Relaxed structures from a DFT study of these cases:
- the reaction N-H* + Ru(EtCp)2 → N-Ru(EtCp)* + EtCpH (Ru(EtCp)2 = bis(ethylcyclopentadienyl)ruthenium) on amorphous Si3N4 with 4.3 NH2 and 4.3 NH per nm²
- bis(ethylcyclopentadienyl)ruthenium adsorbed on amorphous Si3N4 with 4.3 NH2 and 4.3 NH per nm²

They can include metastable forms and reference structures, such as a clean host or a free molecule. Learned potentials proposed many of the starting structures, and made any amorphous part.

A slab (C14H46N46RuSi31), relaxed in r2SCAN+rVV10 with the first 39 atoms held:
138
Lattice="10.7284 0 0 0.5929 10.8538 0 0 0 32.5" pbc="T T F"
H 2.188 4.547 6
H 5.754 2.33 6.18
H 10.494 4.26 6.169
H 3.997 7.335 6.398
H 6.981 8.052 6.418
H 3.483 2.948 6.589
H 6.258 10.457 6.727
H 5.228 4.858 6.786
Si 1.007 4.578 6.898
H 1.956 8.568 7.009
H 10.335 1.802 7.178
N 3.734 6.919 7.282
Si 5.192 1.868 7.478
N 3.711 2.662 7.536
N 8.811 6.255 7.483
H 2.967 10.382 7.474
N 5.474 0.144 7.553
H 8.732 0.884 7.606
H 11.187 8.916 7.608
N 0.959 6.191 7.706
Si 7.428 7.49 7.714
N 8.138 0.096 7.828
Si 4.791 5.75 7.882
Si 2.231 7.385 7.867
N 10.335 8.554 8.019
N 1.193 3.546 8.276
Si 10.277 6.88 8.401
N 3.258 10.443 8.433
Si 10.619 2.415 8.501
N 6.178 6.616 8.522
Si 6.696 0.455 8.708
N 6.376 2.136 8.84
Si 2.89 3.427 8.774
Si 9.291 9.658 8.783
Si 8.696 4.95 8.914
N 7.897 8.588 8.904
N 9.094 3.269 8.985
N 3.942 4.813 9.137
N 2.371 7.853 9.543
Si 2.264 0.796 9.616
N 0.542 1.137 9.556
Si 3.488 9.259 9.626
Si 7.497 3.029 9.839
N 9.795 5.97 9.785
N 7.275 4.74 9.893
N 3.067 2.269 10.011
N 4.982 8.622 9.989
Si 6.639 8.919 10.039
Si 6.425 6.199 10.217
N 7.103 10.532 10.344
N 9.645 10.53 10.309
Si 3.919 5.091 10.824
N 3.435 10.558 10.803
Si 10.526 0.272 10.891
Si 1.971 7.061 11.1
N 7.026 7.595 11.109
N 5.012 6.279 11.245
N 2.297 5.338 11.282
Si 10.034 5.746 11.443
N 7.789 2.458 11.46
Si 8.43 10.341 11.506
Si 3.646 2.452 11.64
N 4.631 3.792 11.608
Si 4.715 7.942 11.608
N 0.968 9.684 11.599
N 10.522 4.111 11.79
N 0.389 7.047 11.76
N 3.043 7.992 12.133
N 4.743 1.273 12.249
N 10.484 1.358 12.261
Si 9.438 2.778 12.272
Si 4.39 10.705 12.253
Si 1.434 4.254 12.398
Si 10.648 8.573 12.416
N 8.974 8.864 12.354
Si 6.456 1.776 12.544
H 5.103 4.019 12.477
N 8.727 6.028 12.51
Si 7.928 7.518 12.547
N 2.223 2.706 12.624
N 5.27 9.278 12.578
Si 2.152 9.369 12.816
N 7.386 0.386 12.9
Si 1.263 1.385 13.24
H 8.593 5.336 13.24
N 2.957 10.827 13.303
H 5.829 9.135 13.414
H 7.845 10.659 13.715
N 6.21 2.876 13.833
N 9.045 3.234 13.904
N 0.878 8.806 13.866
N 1.335 4.928 13.986
N 7.086 7.708 14.046
H 1.23 5.931 14.057
H 6.963 3.444 14.193
H 6.371 7.044 14.32
H 9.893 3.566 14.362
H 3.561 6.351 14.387
H 8.685 2.471 14.467
H 5.435 2.743 14.462
H 1.026 8.123 14.598
H 1.986 4.597 14.682
N 0.739 1.701 14.85
H 7.688 7.873 14.843
H 3.704 8.996 14.929
H 10.68 1.126 15.125
C 4.056 6.798 15.238
H 1.47 1.578 15.54
C 4.134 8.198 15.514
H 3.758 0.166 15.835
C 4.772 6.113 16.272
H 4.912 5.045 16.352
H 0.533 6.003 16.475
C 4.899 8.393 16.706
H 1.058 3.686 16.82
H 2.816 3.828 16.805
H 0.629 8.691 16.756
C 3.79 0.01 16.917
H 6.324 9.94 16.936
C 5.285 7.096 17.176
Ru 3.112 7.215 17.158
H 3.361 10.654 17.244
C 1.037 6.542 17.265
C 5.309 9.71 17.287
H 4.122 0.938 17.384
C 1.955 3.585 17.434
C 1.085 7.965 17.413
H 2.033 2.538 17.733
H 5.872 6.899 18.062
C 1.772 5.948 18.343
H 5.379 9.615 18.375
C 1.849 8.259 18.584
C 1.914 4.492 18.655
H 2.067 9.243 18.971
C 2.271 7.019 19.153
H 1.074 4.193 19.295
H 2.817 4.352 19.257
H 2.866 6.898 20.047

A slab (C14H46N46RuSi31), relaxed in r2SCAN+rVV10 with the first 39 atoms held:
138
Lattice="10.7284 0 0 0.5929 10.8538 0 0 0 32.5" pbc="T T F"
H 2.188 4.547 6
H 5.754 2.33 6.18
H 10.494 4.26 6.169
H 3.997 7.335 6.398
H 6.981 8.052 6.418
H 3.483 2.948 6.589
H 6.258 10.457 6.727
H 5.228 4.858 6.786
Si 1.007 4.578 6.898
H 1.956 8.568 7.009
H 10.335 1.802 7.178
N 3.734 6.919 7.282
Si 5.192 1.868 7.478
N 3.711 2.662 7.536
N 8.811 6.255 7.483
H 2.967 10.382 7.474
N 5.474 0.144 7.553
H 8.732 0.884 7.606
H 11.187 8.916 7.608
N 0.959 6.191 7.706
Si 7.428 7.49 7.714
N 8.138 0.096 7.828
Si 4.791 5.75 7.882
Si 2.231 7.385 7.867
N 10.335 8.554 8.019
N 1.193 3.546 8.276
Si 10.277 6.88 8.401
N 3.258 10.443 8.433
Si 10.619 2.415 8.501
N 6.178 6.616 8.522
Si 6.696 0.455 8.708
N 6.376 2.136 8.84
Si 2.89 3.427 8.774
Si 9.291 9.658 8.783
Si 8.696 4.95 8.914
N 7.897 8.588 8.904
N 9.094 3.269 8.985
N 3.942 4.813 9.137
N 2.371 7.853 9.543
Si 2.263 0.795 9.615
N 0.542 1.139 9.559
Si 3.487 9.259 9.627
Si 7.495 3.029 9.839
N 9.8 5.963 9.788
N 7.275 4.741 9.893
N 3.077 2.262 10
N 4.981 8.624 9.994
Si 6.638 8.918 10.04
Si 6.424 6.2 10.218
N 7.101 10.532 10.344
N 9.643 10.53 10.31
Si 3.917 5.096 10.822
N 3.429 10.558 10.806
Si 10.523 0.271 10.892
Si 1.965 7.066 11.099
N 7.028 7.594 11.107
N 5.011 6.282 11.247
N 2.291 5.343 11.266
Si 10.035 5.745 11.45
N 7.786 2.46 11.46
Si 8.426 10.342 11.508
Si 3.652 2.449 11.625
N 4.631 3.793 11.601
Si 4.708 7.944 11.612
N 0.964 9.683 11.6
N 10.524 4.113 11.823
N 0.385 7.051 11.763
N 3.037 7.995 12.133
N 4.741 1.271 12.244
N 10.479 1.356 12.265
Si 9.432 2.775 12.274
Si 4.383 10.705 12.258
Si 1.459 4.259 12.39
Si 10.642 8.576 12.419
N 8.969 8.866 12.358
Si 6.45 1.775 12.546
H 5.084 4.029 12.477
N 8.727 6.03 12.516
Si 7.923 7.519 12.548
N 2.222 2.696 12.587
N 5.262 9.279 12.584
Si 2.147 9.369 12.819
N 7.383 0.388 12.9
Si 1.266 1.394 13.222
H 8.579 5.332 13.236
N 2.946 10.832 13.31
H 5.806 9.129 13.429
H 7.837 10.662 13.716
N 6.194 2.857 13.845
N 9.008 3.202 13.908
N 0.87 8.815 13.871
N 1.582 4.963 13.957
N 7.072 7.702 14.04
H 1.186 5.878 14.115
H 6.901 3.485 14.191
H 6.349 7.048 14.312
H 8.564 2.448 14.421
H 5.361 2.791 14.407
H 9.855 3.438 14.417
H 3.555 6.317 14.57
H 1.005 8.141 14.613
H 1.434 4.352 14.748
N 0.773 1.795 14.834
H 7.656 7.884 14.845
H 3.461 9.004 15.044
H 10.71 1.246 15.151
C 4.091 6.859 15.338
H 5.647 10.838 15.293
H 1.522 1.665 15.505
C 4.029 8.264 15.588
H 7.041 10.201 16.175
C 4.974 6.29 16.314
C 6.089 10.727 16.286
H 5.239 5.246 16.399
H 5.705 0.873 16.674
H 3.048 3.936 16.659
C 4.866 8.578 16.704
H 0.775 5.809 16.791
H 1.393 3.473 17.055
C 5.452 7.349 17.151
H 0.658 8.467 17.223
C 5.141 9.958 17.211
Ru 3.285 7.204 17.332
H 4.197 10.505 17.291
C 2.415 3.501 17.437
H 2.731 2.469 17.608
C 1.298 6.344 17.569
C 1.233 7.755 17.798
H 6.136 7.245 17.981
H 5.559 9.901 18.22
C 2.174 5.764 18.544
C 2.502 4.315 18.722
C 2.065 8.057 18.919
H 3.506 4.237 19.148
H 2.23 9.036 19.342
C 2.643 6.832 19.376
H 1.82 3.885 19.466
H 3.321 6.722 20.209

A slab (C14H46N46RuSi31), relaxed in r2SCAN+rVV10 with the first 39 atoms held:
138
Lattice="10.7284 0 0 0.5929 10.8538 0 0 0 32.5" pbc="T T F"
H 2.188 4.547 6
H 5.754 2.33 6.18
H 10.494 4.26 6.169
H 3.997 7.335 6.398
H 6.981 8.052 6.418
H 3.483 2.948 6.589
H 6.258 10.457 6.727
H 5.228 4.858 6.786
Si 1.007 4.578 6.898
H 1.956 8.568 7.009
H 10.335 1.802 7.178
N 3.734 6.919 7.282
Si 5.192 1.868 7.478
N 3.711 2.662 7.536
N 8.811 6.255 7.483
H 2.967 10.382 7.474
N 5.474 0.144 7.553
H 8.732 0.884 7.606
H 11.187 8.916 7.608
N 0.959 6.191 7.706
Si 7.428 7.49 7.714
N 8.138 0.096 7.828
Si 4.791 5.75 7.882
Si 2.231 7.385 7.867
N 10.335 8.554 8.019
N 1.193 3.546 8.276
Si 10.277 6.88 8.401
N 3.258 10.443 8.433
Si 10.619 2.415 8.501
N 6.178 6.616 8.522
Si 6.696 0.455 8.708
N 6.376 2.136 8.84
Si 2.89 3.427 8.774
Si 9.291 9.658 8.783
Si 8.696 4.95 8.914
N 7.897 8.588 8.904
N 9.094 3.269 8.985
N 3.942 4.813 9.137
N 2.371 7.853 9.543
Si 2.255 0.796 9.611
N 0.535 1.143 9.566
Si 3.475 9.261 9.637
Si 7.491 3.033 9.844
N 9.795 5.97 9.79
N 7.276 4.75 9.9
N 3.075 2.262 9.995
N 4.976 8.639 9.987
Si 6.624 8.931 10.01
Si 6.407 6.204 10.219
N 7.101 10.534 10.341
N 9.646 10.521 10.303
Si 3.915 5.085 10.821
N 3.397 10.563 10.808
Si 10.52 0.265 10.898
Si 1.999 7.075 11.11
N 6.939 7.641 11.149
N 4.996 6.274 11.228
N 2.298 5.343 11.272
N 7.77 2.463 11.467
Si 10.052 5.752 11.451
Si 8.432 10.297 11.491
Si 3.641 2.44 11.622
N 4.633 3.781 11.61
Si 4.784 7.948 11.629
N 0.954 9.677 11.61
N 10.526 4.111 11.815
N 0.412 7.045 11.759
N 3.079 8.021 12.137
N 4.721 1.249 12.228
N 10.452 1.351 12.275
Si 9.422 2.784 12.271
N 8.964 8.822 12.319
Si 4.331 10.703 12.269
Si 1.46 4.26 12.392
Si 10.639 8.554 12.418
Si 6.428 1.744 12.533
H 5.034 4.054 12.498
N 8.756 6.043 12.529
N 2.209 2.687 12.577
Si 7.891 7.492 12.573
N 5.225 9.289 12.685
Si 2.133 9.359 12.836
N 7.28 0.291 12.861
H 6.186 9.567 12.857
H 8.51 5.271 13.142
Si 1.245 1.399 13.229
N 2.912 10.834 13.32
H 8.134 10.82 13.779
N 6.215 2.742 13.906
N 8.988 3.254 13.887
N 0.857 8.793 13.872
N 1.599 4.965 13.952
N 6.98 7.425 14.011
H 6.797 3.538 14.113
H 1.302 5.919 14.097
H 6.179 7.986 14.253
H 8.466 2.576 14.429
H 5.315 2.765 14.358
H 9.829 3.478 14.411
H 1.001 8.137 14.628
H 3.544 6.456 14.74
N 0.761 1.841 14.829
H 1.403 4.386 14.755
H 7.348 6.929 14.807
H 3.71 9.148 15.039
H 10.697 1.315 15.179
H 1.511 1.755 15.506
C 3.922 6.984 15.603
C 4.006 8.402 15.76
H 3.593 0.391 15.909
H 10.883 6.507 16.32
H 11.102 9.186 16.536
H 0.413 4.132 16.845
C 4.44 6.386 16.794
H 2.172 4.278 16.911
C 3.456 0.312 16.99
H 4.523 5.327 16.989
C 4.574 8.693 17.042
H 2.397 0.107 17.17
C 0.594 7.041 17.151
Ru 2.702 7.599 17.316
C 0.697 8.464 17.271
H 3.709 1.275 17.438
H 5.965 10.26 17.36
C 1.282 4.048 17.501
C 4.908 10.051 17.575
C 4.839 7.437 17.679
H 1.34 3.009 17.83
C 1.145 6.443 18.331
C 1.308 8.753 18.529
C 1.176 4.991 18.692
H 5.271 7.31 18.66
H 4.817 10.036 18.665
H 1.52 9.735 18.923
C 1.583 7.512 19.178
H 0.268 4.751 19.259
H 2.013 4.822 19.375
H 2.041 7.391 20.148

A slab (C14H46N46RuSi31), relaxed in r2SCAN+rVV10 with the first 39 atoms held:
138
Lattice="10.7284 0 0 0.5929 10.8538 0 0 0 32.5" pbc="T T F"
H 2.188 4.547 6
H 5.754 2.33 6.18
H 10.494 4.26 6.169
H 3.997 7.335 6.398
H 6.981 8.052 6.418
H 3.483 2.948 6.589
H 6.258 10.457 6.727
H 5.228 4.858 6.786
Si 1.007 4.578 6.898
H 1.956 8.568 7.009
H 10.335 1.802 7.178
N 3.734 6.919 7.282
Si 5.192 1.868 7.478
N 3.711 2.662 7.536
N 8.811 6.255 7.483
H 2.967 10.382 7.474
N 5.474 0.144 7.553
H 8.732 0.884 7.606
H 11.187 8.916 7.608
N 0.959 6.191 7.706
Si 7.428 7.49 7.714
N 8.138 0.096 7.828
Si 4.791 5.75 7.882
Si 2.231 7.385 7.867
N 10.335 8.554 8.019
N 1.193 3.546 8.276
Si 10.277 6.88 8.401
N 3.258 10.443 8.433
Si 10.619 2.415 8.501
N 6.178 6.616 8.522
Si 6.696 0.455 8.708
N 6.376 2.136 8.84
Si 2.89 3.427 8.774
Si 9.291 9.658 8.783
Si 8.696 4.95 8.914
N 7.897 8.588 8.904
N 9.094 3.269 8.985
N 3.942 4.813 9.137
N 2.371 7.853 9.543
Si 2.263 0.795 9.617
N 0.541 1.137 9.559
Si 3.487 9.26 9.628
Si 7.497 3.029 9.838
N 9.793 5.972 9.785
N 7.275 4.74 9.894
N 3.072 2.265 10.005
N 4.982 8.624 9.991
Si 6.64 8.919 10.039
Si 6.425 6.199 10.217
N 7.102 10.531 10.345
N 9.644 10.525 10.312
Si 3.917 5.092 10.824
N 3.432 10.559 10.806
Si 10.524 0.27 10.894
Si 1.966 7.063 11.099
N 7.027 7.593 11.108
N 5.011 6.279 11.246
N 2.294 5.338 11.277
Si 10.034 5.746 11.443
N 7.789 2.458 11.459
Si 8.429 10.337 11.51
Si 3.647 2.447 11.634
N 4.627 3.791 11.607
Si 4.712 7.943 11.607
N 0.967 9.682 11.599
N 10.519 4.107 11.774
N 0.387 7.049 11.762
N 3.041 7.994 12.129
N 4.746 1.272 12.248
N 10.48 1.357 12.266
Si 9.439 2.778 12.267
Si 4.389 10.704 12.258
Si 1.433 4.243 12.383
Si 10.647 8.574 12.424
N 8.969 8.861 12.365
Si 6.458 1.774 12.542
H 5.1 4.017 12.477
N 8.732 6.028 12.516
Si 7.922 7.513 12.55
N 2.217 2.691 12.605
N 5.266 9.275 12.585
Si 2.151 9.37 12.82
N 7.388 0.386 12.9
Si 1.262 1.38 13.244
H 8.581 5.323 13.229
N 2.959 10.826 13.313
H 5.804 9.125 13.433
H 7.849 10.662 13.719
N 6.214 2.876 13.83
N 9.057 3.246 13.899
N 0.879 8.814 13.868
N 1.339 4.894 13.972
N 7.058 7.676 14.046
H 1.295 5.896 14.079
H 6.961 3.455 14.185
H 3.517 6.504 14.165
H 6.34 7 14.284
H 9.896 3.609 14.351
H 8.686 2.504 14.48
H 5.436 2.751 14.455
H 1.034 8.155 14.621
H 1.944 4.505 14.679
N 0.761 1.69 14.867
H 7.653 7.806 14.855
H 10.607 1.254 15.1
C 3.85 6.78 15.154
H 3.591 9.008 15.156
H 1.445 1.385 15.549
H 10.622 6.609 15.617
C 3.887 8.108 15.677
H 4.444 4.827 16.077
C 4.34 5.898 16.166
C 0.389 6.66 16.576
H 3.949 10.809 16.583
Ru 2.552 6.895 16.924
H 0.837 4.511 16.967
C 4.397 8.062 17.012
H 11.098 8.842 17.067
C 0.876 5.536 17.307
C 4.677 6.687 17.31
C 0.624 7.833 17.355
C 3.781 10.443 17.599
H 2.726 10.173 17.684
H 5.719 9.526 17.789
C 4.665 9.237 17.899
H 5.081 6.319 18.242
H 3.397 0.408 18.29
H 3.469 4.121 18.509
C 1.412 6.001 18.551
C 1.25 7.426 18.573
H 1.954 3.232 18.664
H 4.542 8.93 18.942
C 2.651 3.886 19.193
H 1.553 8.076 19.381
C 1.965 5.163 19.661
H 3.053 3.326 20.039
H 2.665 5.771 20.242
H 1.147 4.904 20.346

A slab (C14H46N46RuSi31), relaxed in r2SCAN+rVV10 with the first 39 atoms held:
138
Lattice="10.7284 0 0 0.5929 10.8538 0 0 0 32.5" pbc="T T F"
H 2.188 4.547 6
H 5.754 2.33 6.18
H 10.494 4.26 6.169
H 3.997 7.335 6.398
H 6.981 8.052 6.418
H 3.483 2.948 6.589
H 6.258 10.457 6.727
H 5.228 4.858 6.786
Si 1.007 4.578 6.898
H 1.956 8.568 7.009
H 10.335 1.802 7.178
N 3.734 6.919 7.282
Si 5.192 1.868 7.478
N 3.711 2.662 7.536
N 8.811 6.255 7.483
H 2.967 10.382 7.474
N 5.474 0.144 7.553
H 8.732 0.884 7.606
H 11.187 8.916 7.608
N 0.959 6.191 7.706
Si 7.428 7.49 7.714
N 8.138 0.096 7.828
Si 4.791 5.75 7.882
Si 2.231 7.385 7.867
N 10.335 8.554 8.019
N 1.193 3.546 8.276
Si 10.277 6.88 8.401
N 3.258 10.443 8.433
Si 10.619 2.415 8.501
N 6.178 6.616 8.522
Si 6.696 0.455 8.708
N 6.376 2.136 8.84
Si 2.89 3.427 8.774
Si 9.291 9.658 8.783
Si 8.696 4.95 8.914
N 7.897 8.588 8.904
N 9.094 3.269 8.985
N 3.942 4.813 9.137
N 2.371 7.853 9.543
Si 2.257 0.798 9.611
N 0.537 1.141 9.561
Si 3.473 9.263 9.641
Si 7.495 3.03 9.846
N 9.787 5.98 9.784
N 7.28 4.75 9.907
N 3.079 2.262 9.995
N 4.977 8.642 9.984
Si 6.625 8.933 10.009
Si 6.408 6.204 10.218
N 7.106 10.534 10.342
N 9.653 10.521 10.302
Si 3.925 5.073 10.828
N 3.398 10.567 10.814
Si 10.531 0.262 10.899
Si 2.002 7.067 11.112
N 4.998 6.272 11.229
N 6.935 7.644 11.151
N 2.313 5.334 11.309
Si 10.042 5.753 11.437
N 7.782 2.455 11.467
Si 8.44 10.291 11.487
Si 3.647 2.438 11.624
N 4.646 3.771 11.607
Si 4.794 7.949 11.622
N 0.957 9.67 11.612
N 10.504 4.107 11.759
N 0.412 7.032 11.758
N 3.084 8.021 12.125
N 4.725 1.247 12.239
N 10.476 1.35 12.271
Si 9.439 2.765 12.263
N 8.972 8.812 12.308
Si 4.332 10.701 12.28
Si 1.417 4.225 12.368
Si 10.646 8.546 12.42
Si 6.441 1.733 12.535
H 5.094 4.003 12.49
N 8.758 6.043 12.536
N 2.207 2.687 12.572
Si 7.894 7.497 12.575
N 5.227 9.286 12.688
Si 2.136 9.349 12.838
N 7.278 0.269 12.863
H 6.187 9.569 12.86
H 8.41 5.249 13.061
Si 1.259 1.385 13.27
N 2.914 10.816 13.338
H 8.2 10.838 13.773
N 6.241 2.803 13.851
N 9.084 3.215 13.909
N 0.869 8.768 13.87
N 1.229 4.794 13.998
N 7.023 7.465 14.035
H 0.87 5.739 14.076
H 3.427 6.478 14.068
H 7.048 3.291 14.217
H 6.171 7.96 14.242
H 9.843 3.791 14.267
H 8.977 2.43 14.542
H 5.532 2.592 14.536
H 2.037 4.734 14.607
H 1.019 8.099 14.614
H 7.214 6.745 14.713
N 0.835 1.654 14.914
C 3.85 6.69 15.038
H 3.682 8.922 15.146
H 0.715 2.615 15.203
H 1.44 1.167 15.56
C 3.987 7.994 15.604
H 4.467 4.683 15.813
H 10.687 6.659 15.863
C 4.404 5.751 15.958
H 4.271 10.648 16.587
C 0.55 6.643 16.767
Ru 2.738 6.778 16.926
C 4.629 7.874 16.878
H 0.942 4.463 17.054
C 4.883 6.479 17.092
H 0.658 8.803 17.334
C 1.053 5.474 17.415
H 6.099 9.238 17.549
C 0.899 7.776 17.562
C 4.206 10.26 17.607
C 5.05 9 17.768
H 3.155 10.046 17.815
H 5.362 6.058 17.965
H 3.95 0.192 18.284
H 3.706 3.934 18.349
H 2.181 3.08 18.589
C 1.714 5.872 18.622
C 1.611 7.3 18.705
H 5.026 8.66 18.808
C 2.935 3.697 19.084
H 2.012 7.908 19.504
C 2.325 4.974 19.651
H 3.382 3.095 19.876
H 3.086 5.539 20.197
H 1.556 4.71 20.388

A slab (C14H46N46RuSi31), relaxed in r2SCAN+rVV10 with the first 39 atoms held:
138
Lattice="10.7284 0 0 0.5929 10.8538 0 0 0 32.5" pbc="T T F"
H 2.188 4.547 6
H 5.754 2.33 6.18
H 10.494 4.26 6.169
H 3.997 7.335 6.398
H 6.981 8.052 6.418
H 3.483 2.948 6.589
H 6.258 10.457 6.727
H 5.228 4.858 6.786
Si 1.007 4.578 6.898
H 1.956 8.568 7.009
H 10.335 1.802 7.178
N 3.734 6.919 7.282
Si 5.192 1.868 7.478
N 3.711 2.662 7.536
N 8.811 6.255 7.483
H 2.967 10.382 7.474
N 5.474 0.144 7.553
H 8.732 0.884 7.606
H 11.187 8.916 7.608
N 0.959 6.191 7.706
Si 7.428 7.49 7.714
N 8.138 0.096 7.828
Si 4.791 5.75 7.882
Si 2.231 7.385 7.867
N 10.335 8.554 8.019
N 1.193 3.546 8.276
Si 10.277 6.88 8.401
N 3.258 10.443 8.433
Si 10.619 2.415 8.501
N 6.178 6.616 8.522
Si 6.696 0.455 8.708
N 6.376 2.136 8.84
Si 2.89 3.427 8.774
Si 9.291 9.658 8.783
Si 8.696 4.95 8.914
N 7.897 8.588 8.904
N 9.094 3.269 8.985
N 3.942 4.813 9.137
N 2.371 7.853 9.543
Si 2.263 0.795 9.617
N 0.541 1.138 9.559
Si 3.487 9.259 9.628
Si 7.497 3.029 9.838
N 9.794 5.972 9.785
N 7.275 4.74 9.894
N 3.072 2.266 10.006
N 4.982 8.624 9.992
Si 6.64 8.919 10.04
Si 6.425 6.199 10.217
N 7.103 10.531 10.346
N 9.645 10.525 10.312
Si 3.918 5.092 10.824
N 3.433 10.559 10.806
Si 10.525 0.27 10.894
Si 1.967 7.063 11.098
N 7.027 7.593 11.108
N 5.011 6.279 11.246
N 2.295 5.338 11.277
Si 10.034 5.746 11.443
N 7.789 2.458 11.459
Si 8.429 10.337 11.509
Si 3.648 2.447 11.634
N 4.628 3.791 11.606
Si 4.712 7.943 11.607
N 0.967 9.682 11.6
N 10.519 4.106 11.776
N 0.387 7.048 11.762
N 3.04 7.993 12.129
N 4.746 1.271 12.247
N 10.481 1.356 12.268
Si 9.438 2.777 12.269
Si 4.389 10.704 12.258
Si 1.434 4.244 12.383
Si 10.646 8.573 12.423
N 8.97 8.861 12.364
Si 6.458 1.773 12.542
H 5.102 4.017 12.475
N 8.73 6.027 12.516
Si 7.923 7.513 12.549
N 2.219 2.693 12.606
N 5.266 9.275 12.585
Si 2.15 9.37 12.82
N 7.39 0.386 12.9
Si 1.263 1.382 13.243
H 8.582 5.323 13.231
N 2.959 10.826 13.313
H 5.808 9.126 13.431
H 7.853 10.662 13.718
N 6.213 2.872 13.831
N 9.052 3.244 13.9
N 0.878 8.813 13.868
N 1.341 4.901 13.97
N 7.061 7.679 14.046
H 1.298 5.905 14.067
H 6.956 3.453 14.189
H 3.532 6.461 14.153
H 6.344 7.004 14.288
H 5.427 2.751 14.448
H 9.893 3.599 14.353
H 8.685 2.497 14.478
H 1.032 8.153 14.62
H 1.954 4.522 14.677
N 0.761 1.703 14.864
H 7.658 7.811 14.853
H 10.637 1.219 15.115
C 3.882 6.748 15.133
H 3.615 8.975 15.119
H 1.467 1.452 15.546
C 3.922 8.081 15.642
H 10.662 6.604 15.662
H 4.499 4.806 16.066
C 4.393 5.878 16.145
H 3.956 10.78 16.523
C 0.445 6.65 16.612
Ru 2.614 6.877 16.924
H 0.889 4.499 16.989
C 4.457 8.05 16.968
H 11.169 8.831 17.112
C 0.94 5.522 17.332
C 4.747 6.68 17.275
C 0.697 7.82 17.391
C 3.832 10.429 17.551
H 5.784 9.534 17.692
H 2.784 10.151 17.68
C 4.738 9.236 17.836
H 3.466 0.407 18.22
H 5.17 6.322 18.203
H 3.566 4.106 18.501
C 1.499 5.981 18.568
C 1.342 7.407 18.597
H 2.051 3.216 18.651
H 4.649 8.937 18.885
C 2.75 3.864 19.184
H 1.661 8.053 19.403
C 2.065 5.137 19.667
H 3.154 3.297 20.023
H 2.769 5.743 20.245
H 1.254 4.872 20.357

A slab (H28N46Si31), relaxed in r2SCAN+rVV10 with the first 39 atoms held:
105
Lattice="10.7284 0 0 0.5929 10.8538 0 0 0 32.5" pbc="T T F"
H 2.188 4.547 6
H 5.754 2.33 6.18
H 10.494 4.26 6.169
H 3.997 7.335 6.398
H 6.981 8.052 6.418
H 3.483 2.948 6.589
H 6.258 10.457 6.727
H 5.228 4.858 6.786
Si 1.007 4.578 6.898
H 1.956 8.568 7.009
H 10.335 1.802 7.178
N 3.734 6.919 7.282
Si 5.192 1.868 7.478
N 3.711 2.662 7.536
N 8.811 6.255 7.483
H 2.967 10.382 7.474
N 5.474 0.144 7.553
H 8.732 0.884 7.606
H 11.187 8.916 7.608
N 0.959 6.191 7.706
Si 7.428 7.49 7.714
N 8.138 0.096 7.828
Si 4.791 5.75 7.882
Si 2.231 7.385 7.867
N 10.335 8.554 8.019
N 1.193 3.546 8.276
Si 10.277 6.88 8.401
N 3.258 10.443 8.433
Si 10.619 2.415 8.501
N 6.178 6.616 8.522
Si 6.696 0.455 8.708
N 6.376 2.136 8.84
Si 2.89 3.427 8.774
Si 9.291 9.658 8.783
Si 8.696 4.95 8.914
N 7.897 8.588 8.904
N 9.094 3.269 8.985
N 3.942 4.813 9.137
N 2.371 7.853 9.543
Si 2.26 0.795 9.617
N 0.538 1.134 9.558
Si 3.487 9.26 9.627
Si 7.498 3.029 9.838
N 9.798 5.967 9.785
N 7.274 4.739 9.891
N 3.066 2.266 10.008
N 4.98 8.624 9.998
Si 6.639 8.916 10.039
Si 6.424 6.198 10.215
N 7.101 10.53 10.345
N 9.644 10.518 10.317
Si 3.917 5.095 10.823
N 3.43 10.558 10.805
Si 10.525 0.267 10.897
Si 1.964 7.065 11.101
N 7.038 7.587 11.096
N 5.012 6.282 11.247
N 2.291 5.341 11.269
Si 10.036 5.744 11.443
N 7.791 2.458 11.457
Si 8.423 10.338 11.511
Si 3.645 2.451 11.635
N 4.626 3.793 11.604
Si 4.702 7.942 11.613
N 0.966 9.681 11.611
N 10.527 4.112 11.799
N 11.111 7.052 11.762
N 3.035 7.988 12.145
N 4.741 1.272 12.246
N 10.483 1.357 12.266
Si 9.44 2.778 12.273
Si 4.383 10.705 12.259
Si 1.444 4.258 12.395
Si 10.636 8.575 12.423
N 8.957 8.862 12.376
Si 6.454 1.778 12.538
H 5.1 4.014 12.475
N 8.724 6.018 12.505
Si 7.92 7.504 12.539
N 2.222 2.704 12.616
N 5.269 9.275 12.582
Si 2.147 9.366 12.837
N 7.385 0.391 12.9
Si 1.264 1.387 13.242
H 8.604 5.33 13.24
N 2.953 10.827 13.312
H 5.754 9.111 13.457
H 7.838 10.667 13.717
N 6.211 2.892 13.817
N 9.045 3.231 13.907
N 0.86 8.814 13.875
N 1.388 4.954 13.977
H 1.374 5.963 14.021
N 7.032 7.622 14.033
H 6.984 3.431 14.178
H 6.408 6.85 14.237
H 9.889 3.567 14.368
H 8.69 2.463 14.466
H 5.463 2.734 14.473
H 0.953 8.153 14.632
H 2.035 4.578 14.653
H 7.623 7.77 14.841
N 0.749 1.728 14.851
H 10.679 1.174 15.134
H 1.479 1.592 15.539
